Relaxed crystal structures

K2Mn2VO4(AsO4) (R3), relaxed in r2SCAN+U:
{"group": "R3", "cell": {"a": 5.18, "c": 28.791}, "sites": [["K", "3a", 0, 0, 0.2875], ["K", "3a", 0, 0, 0.7125], ["Mn", "3a", 0, 0, 0.1629], ["Mn", "3a", 0, 0, 0.8367], ["V", "3a", 0, 0, 0.4378], ["As", "3a", 0, 0, 0.5632], ["O", "3a", 0, 0, 0.3796], ["O", "3a", 0, 0, 0.6212], ["O", "9b", 0.3446, 0.3551, 0.124], ["O", "9b", 0.6554, 0.6391, 0.8769]]}

BaMn2V2O8 (R-3), relaxed in r2SCAN+U:
{"group": "R-3", "cell": {"a": 5.185, "c": 22.311}, "sites": [["Ba", "3a", 0, 0, 0], ["Mn", "6c", 0, 0, 0.1739], ["V", "6c", 0, 0, 0.4211], ["O", "6c", 0, 0, 0.3468], ["O", "18f", 0.3119, 0.3363, 0.1114]]}

BaMn2VO4(AsO4) (R3), relaxed in r2SCAN+U:
{"group": "R3", "cell": {"a": 5.166, "c": 22.681}, "sites": [["Ba", "3a", 0, 0, 0], ["Mn", "3a", 0, 0, 0.1713], ["Mn", "3a", 0, 0, 0.8237], ["V", "3a", 0, 0, 0.42], ["As", "3a", 0, 0, 0.5777], ["O", "3a", 0, 0, 0.3471], ["O", "3a", 0, 0, 0.651], ["O", "9b", 0.3121, 0.3354, 0.1099], ["O", "9b", 0.6881, 0.6566, 0.8864]]}

BaMn2(AsO4)2 (R-3), relaxed in r2SCAN+U:
{"group": "R-3", "cell": {"a": 5.141, "c": 23.143}, "sites": [["Ba", "3a", 0, 0, 0], ["Mn", "6c", 0, 0, 0.1735], ["As", "6c", 0, 0, 0.4213], ["O", "6c", 0, 0, 0.3497], ["O", "18f", 0.0092, 0.3634, 0.221]]}

BaMn2VO4(AsO4) (Ibca), relaxed in r2SCAN+U:
{"group": "Ibca", "cell": {"a": 12.578, "b": 12.661, "c": 8.637}, "sites": [["Ba", "8e", 0, 0.25, 0.3721], ["Mn", "16f", 0.1714, 0.417, 0.1249], ["V", "8c", 0.0762, 0, 0.25], ["As", "8d", 0.25, 0.1715, 0], ["O", "16f", 0.0046, 0.0878, 0.6576], ["O", "16f", 0.1538, 0.072, 0.3787], ["O", "16f", 0.1617, 0.7494, 0.9063], ["O", "16f", 0.1781, 0.9046, 0.6248]]}

BaMn2VO4(AsO4) (I-42d), relaxed in r2SCAN+U:
{"group": "I-42d", "cell": {"a": 12.621, "c": 8.641}, "sites": [["Ba", "4a", 0, 0, 0], ["Ba", "4b", 0, 0, 0.5], ["Mn", "16e", 0.8315, 0.83, 0.2499], ["V", "8d", 0.9216, 0.25, 0.125], ["As", "8d", 0.4237, 0.25, 0.125], ["O", "16e", 0.8446, 0.1777, 0.9961], ["O", "16e", 0.0018, 0.3379, 0.032], ["O", "16e", -0.0022, 0.162, 0.718], ["O", "16e", 0.153, 0.3217, 0.7495]]}
